Relaxed surfaces of Ga37As34 (P3m1)

Miller indices refer to the conventional cell with roughly a = 11.9 Å, c = 13.1 Å. A slab's termination, or an adsorbate's site, needn't be the most stable one. Unless it was free, the lattice is the bulk crystal's, which may come from another functional.

A (10-10) slab (34 As and 37 Ga atoms), relaxed in r2SCAN+rVV10 with the first 24 atoms held:
71
Lattice="11.8968 0 0 0 13.1692 0 0 0 22.1759" pbc="T T F"
Ga 5.948 0.024 10.42
Ga 5.948 2.382 10.42
As 1.967 2.475 10.38
As 9.93 2.475 10.38
Ga 1.969 6.568 10.414
Ga 5.948 6.598 10.42
Ga 9.928 6.568 10.414
As 1.974 9.026 10.413
As 9.923 9.026 10.413
As 5.948 9.051 10.42
Ga 1.989 0.029 10.462
Ga 9.908 0.029 10.462
Ga 4.037 3.33 11.524
Ga 7.86 3.33 11.524
Ga 0 3.276 11.564
As 0 5.732 11.575
As 3.953 5.773 11.572
As 7.944 5.773 11.572
Ga 0 9.874 11.561
Ga 3.95 9.857 11.574
Ga 7.947 9.857 11.574
As 0 12.327 11.564
As 3.969 12.297 11.563
As 7.928 12.297 11.563
As 3.986 2.512 6.614
As 7.911 2.512 6.614
As 0 9.199 6.757
As 3.937 9.218 6.759
As 7.96 9.218 6.759
Ga 3.949 0.301 7.501
Ga 7.948 0.301 7.501
Ga 0 6.965 7.471
Ga 3.971 6.973 7.457
Ga 7.926 6.973 7.457
Ga 0 1.005 7.667
Ga 2.208 3.197 8.086
Ga 5.948 3.169 8.102
Ga 9.689 3.197 8.086
As 1.975 5.691 8.05
As 5.948 5.72 8.064
As 9.922 5.691 8.05
Ga 5.948 9.771 8.05
Ga 1.959 9.873 8.077
Ga 9.938 9.873 8.077
As 5.948 12.255 8.091
As 1.856 12.433 8.09
As 10.041 12.433 8.09
As 0 2.4 13.862
As 3.943 2.408 13.855
As 7.954 2.408 13.855
Ga 0 6.491 13.931
Ga 3.963 6.494 13.933
Ga 7.934 6.494 13.933
As 0 9.011 13.895
As 3.972 9.009 13.913
As 7.925 9.009 13.913
Ga 0 13.04 13.929
Ga 3.963 13.057 13.91
Ga 7.934 13.057 13.91
Ga 5.948 3.632 14.467
Ga 1.988 3.651 14.491
Ga 9.909 3.651 14.491
Ga 1.985 10.246 14.521
Ga 9.911 10.246 14.521
Ga 5.948 10.26 14.524
As 1.98 5.878 15.241
As 5.948 5.859 15.229
As 9.917 5.878 15.241
As 5.948 12.495 15.246
As 1.986 12.477 15.256
As 9.911 12.477 15.256

A (10-10) slab (34 As and 37 Ga atoms), relaxed in r2SCAN+rVV10 with the first 24 atoms held:
71
Lattice="11.8968 0 0 0 13.1692 0 0 0 22.0755" pbc="T T F"
Ga 3.932 0.029 10.418
Ga 7.965 0.029 10.418
As 0 2.44 10.444
Ga 0 6.588 10.444
As 0 9.04 10.444
Ga 0 13.156 10.444
As 3.992 2.475 10.478
As 7.904 2.475 10.478
Ga 3.963 6.568 10.459
Ga 7.933 6.568 10.459
As 3.967 9.026 10.456
As 7.929 9.026 10.456
As 5.948 12.364 11.533
Ga 1.984 3.276 11.589
Ga 9.913 3.276 11.589
As 1.974 5.732 11.584
As 5.948 5.724 11.62
As 9.923 5.732 11.584
Ga 1.986 9.874 11.591
Ga 5.948 9.883 11.579
Ga 9.911 9.874 11.591
As 1.984 12.327 11.59
As 9.913 12.327 11.59
Ga 5.948 3.255 11.796
As 1.964 9.205 6.737
As 9.933 9.205 6.737
As 1.929 2.583 6.752
As 9.968 2.583 6.752
As 5.948 9.181 6.794
Ga 5.948 0.172 7.36
Ga 5.948 2.596 7.365
Ga 1.996 0.351 7.507
Ga 9.9 0.351 7.507
Ga 5.948 6.948 7.512
Ga 1.945 6.989 7.49
Ga 9.952 6.989 7.49
Ga 0 3.175 8.097
Ga 3.811 3.295 8.085
Ga 8.086 3.295 8.085
As 0 5.709 8.115
As 3.919 5.774 8.118
As 7.978 5.774 8.118
Ga 3.932 9.734 8.096
Ga 7.965 9.734 8.096
Ga 0 9.793 8.08
As 3.943 12.223 8.127
As 7.954 12.223 8.127
As 0 12.303 8.113
As 2.029 2.432 13.926
As 9.868 2.432 13.926
Ga 4.214 3.632 13.945
Ga 7.682 3.632 13.945
As 1.983 8.971 13.922
As 9.914 8.971 13.922
As 5.948 9.05 13.929
Ga 5.948 12.707 13.935
Ga 1.952 13.12 13.912
Ga 9.945 13.12 13.912
Ga 2.011 6.408 13.96
Ga 9.886 6.408 13.96
Ga 5.948 6.549 13.956
Ga 0 10.227 14.524
Ga 3.933 10.241 14.545
Ga 7.964 10.241 14.545
Ga 0 3.624 14.554
As 4.017 5.698 15.182
As 7.879 5.698 15.182
As 0 12.468 15.249
As 0 5.868 15.27
As 3.936 12.502 15.257
As 7.961 12.502 15.257

A (11-20) slab (68 As and 74 Ga atoms), relaxed in r2SCAN+rVV10:
142
Lattice="13.1692 0 0 0 20.6058 0 0 0 23.9514" pbc="T T F"
As 5.842 4.519 6.711
As 12.286 4.464 6.722
As 9.044 0.129 6.772
As 2.507 7.115 6.785
As 9.072 7.062 6.787
As 12.318 11.364 6.776
As 8.947 13.824 6.807
As 5.736 18.218 6.785
As 12.353 18.216 6.784
As 2.461 0.215 6.968
As 5.545 11.298 6.977
As 2.489 13.63 6.971
Ga 3.533 4.88 7.349
Ga 10.064 4.968 7.406
Ga 0.254 6.471 7.376
Ga 6.824 6.555 7.433
Ga 10.091 18.685 7.436
Ga 10.024 11.796 7.451
Ga 6.688 13.329 7.528
Ga 3.506 18.737 7.49
Ga 0.199 20.268 7.507
Ga 6.79 20.263 7.45
Ga 0.206 13.393 7.569
Ga 3.435 11.714 8.173
Ga 2.347 3.424 8.833
Ga 13.132 3.458 8.815
Ga 9.796 1.104 8.894
Ga 6.531 3.511 8.852
Ga 3.318 7.665 8.947
Ga 9.821 7.955 8.926
Ga 12.632 10.341 8.92
Ga 9.774 14.834 8.909
Ga 6.513 17.23 8.891
Ga 13.097 17.234 8.9
As 5.693 1.186 8.975
As 12.244 1.171 9.018
As 8.997 3.436 8.961
As 5.727 8.035 9.032
As 12.313 7.959 8.986
As 9.009 10.272 9.029
Ga 6.544 10.367 8.984
Ga 3.196 14.874 8.966
As 5.672 14.929 9.029
As 12.247 14.926 9.036
As 2.395 17.192 8.998
As 8.985 17.161 8.971
Ga 3.222 1.147 9.156
Ga 3.225 11.449 10.707
Ga 3.326 4.476 10.847
As 8.993 0.003 10.941
As 12.264 4.55 10.887
As 5.758 4.584 10.943
As 5.715 18.331 10.936
Ga 6.536 0.035 10.964
Ga 13.139 0 11.005
Ga 9.816 4.567 10.992
As 2.4 6.803 11.004
Ga 13.103 6.836 11.027
Ga 6.551 6.881 11.038
As 9.006 6.875 10.97
As 5.699 11.456 11.005
Ga 9.804 11.46 11.033
As 12.288 11.498 11.002
Ga 6.53 13.75 11.016
As 2.428 13.785 11.046
As 8.984 13.752 10.964
Ga 3.262 18.31 11.01
Ga 9.826 18.307 10.989
As 12.287 18.314 10.957
Ga 13.143 13.813 11.052
As 2.425 20.603 11.197
As 2.425 10.3 12.754
As 5.699 1.153 12.946
Ga 9.804 1.157 12.918
As 12.288 1.196 12.95
Ga 6.53 3.447 12.935
As 2.428 3.482 12.905
Ga 13.143 3.51 12.899
Ga 3.262 8.007 12.941
Ga 13.139 10.303 12.947
As 2.4 17.106 12.947
Ga 13.103 17.139 12.925
Ga 6.551 17.184 12.914
As 8.984 3.449 12.988
As 5.715 8.028 13.015
Ga 9.826 8.004 12.963
As 12.287 8.011 12.995
Ga 6.536 10.338 12.987
As 8.993 10.306 13.01
As 5.758 14.887 13.009
Ga 9.816 14.87 12.96
As 9.006 17.178 12.981
Ga 3.326 14.779 13.104
As 12.264 14.852 13.064
Ga 3.225 1.146 13.244
Ga 3.222 11.45 14.796
As 5.672 4.626 14.922
As 12.247 4.623 14.915
As 12.244 11.474 14.933
As 5.727 18.338 14.919
As 9.009 20.575 14.922
Ga 12.632 0.038 15.031
Ga 6.544 0.064 14.968
Ga 9.774 4.531 15.043
Ga 3.196 4.571 14.985
As 2.395 6.889 14.954
As 8.985 6.858 14.98
As 5.693 11.489 14.976
As 8.997 13.738 14.991
Ga 3.318 17.968 15.004
Ga 9.821 18.258 15.026
As 12.313 18.262 14.965
Ga 6.513 6.927 15.06
Ga 13.097 6.931 15.051
Ga 9.796 11.406 15.058
Ga 2.347 13.727 15.118
Ga 6.531 13.814 15.099
Ga 13.132 13.761 15.136
Ga 3.435 1.411 15.778
Ga 6.688 3.026 16.423
Ga 0.206 3.09 16.382
Ga 0.199 9.965 16.444
Ga 10.024 1.493 16.501
Ga 3.506 8.434 16.461
Ga 10.091 8.383 16.515
Ga 6.79 9.96 16.501
Ga 10.064 15.271 16.545
Ga 6.824 16.858 16.519
Ga 3.533 15.183 16.602
Ga 0.254 16.774 16.575
As 5.545 0.995 16.975
As 2.489 3.327 16.98
As 2.461 10.517 16.983
As 8.947 3.521 17.145
As 12.318 1.061 17.175
As 5.736 7.915 17.167
As 12.353 7.913 17.167
As 9.044 10.432 17.179
As 5.842 14.822 17.241
As 12.286 14.767 17.229
As 2.507 17.418 17.167
As 9.072 17.365 17.165

A (0001) slab (34 As and 37 Ga atoms), relaxed in r2SCAN+rVV10 with the first 36 atoms held:
71
Lattice="11.8968 0 0 -5.9484 10.3029 0 0 0 24.7564" pbc="T T F"
As 0 2.259 10.312
As 3.974 2.295 10.32
As 7.923 2.295 10.32
As 5.948 5.714 10.32
As -3.992 9.174 10.312
As 3.992 9.174 10.312
As -1.996 5.716 10.361
As 1.996 5.716 10.361
As 0 9.173 10.361
Ga 0 0 11.224
Ga 3.954 0.009 11.156
Ga 7.943 0.009 11.156
Ga 1.985 3.419 11.156
Ga 5.948 3.434 11.176
Ga 9.912 3.419 11.156
Ga 0 6.869 11.187
Ga 3.98 6.874 11.156
Ga 7.917 6.874 11.156
As 3.955 0.004 13.614
As 7.942 0.004 13.614
As 1.981 3.423 13.614
As 5.948 3.434 13.629
As 9.916 3.423 13.614
As 0 6.869 13.64
As 3.975 6.876 13.614
As 7.922 6.876 13.614
As 0 0 13.672
Ga -1.998 5.715 14.445
Ga 1.998 5.715 14.445
Ga 0 9.176 14.445
Ga 0 2.3 14.471
Ga 3.963 2.288 14.462
Ga 7.934 2.288 14.462
Ga 5.948 5.727 14.462
Ga -3.957 9.153 14.471
Ga 3.957 9.153 14.471
As 3.958 0.056 6.772
As 7.935 0.054 6.768
As 2.027 3.404 6.768
As 5.948 3.434 6.786
As 9.869 3.4 6.772
As 4.018 6.847 6.772
As 7.883 6.845 6.768
Ga 0 6.869 7.623
Ga 4.045 2.339 7.833
Ga 7.849 2.334 7.833
Ga 5.951 5.63 7.833
Ga 0.002 2.902 7.937
Ga -2.312 5.533 7.87
Ga 2.312 5.534 7.87
Ga -3.436 8.851 7.937
Ga 3.435 8.853 7.937
Ga -0.001 9.538 7.87
As 3.965 2.115 16.971
As -0.15 2.376 16.979
As 8.083 2.377 16.971
As -1.984 5.551 16.956
As 2.133 5.809 16.956
As 5.797 5.812 16.971
As 3.965 8.985 16.979
As -3.816 9.245 16.979
As -0.149 9.246 16.956
Ga 0 0 17.14
Ga 7.93 0.002 17.124
Ga 1.985 3.434 17.124
Ga 5.948 3.434 17.121
Ga 0 6.869 17.108
Ga 7.93 6.867 17.124
Ga -1.986 3.445 18.616
Ga 3.958 6.86 18.616
Ga -1.972 10.301 18.616
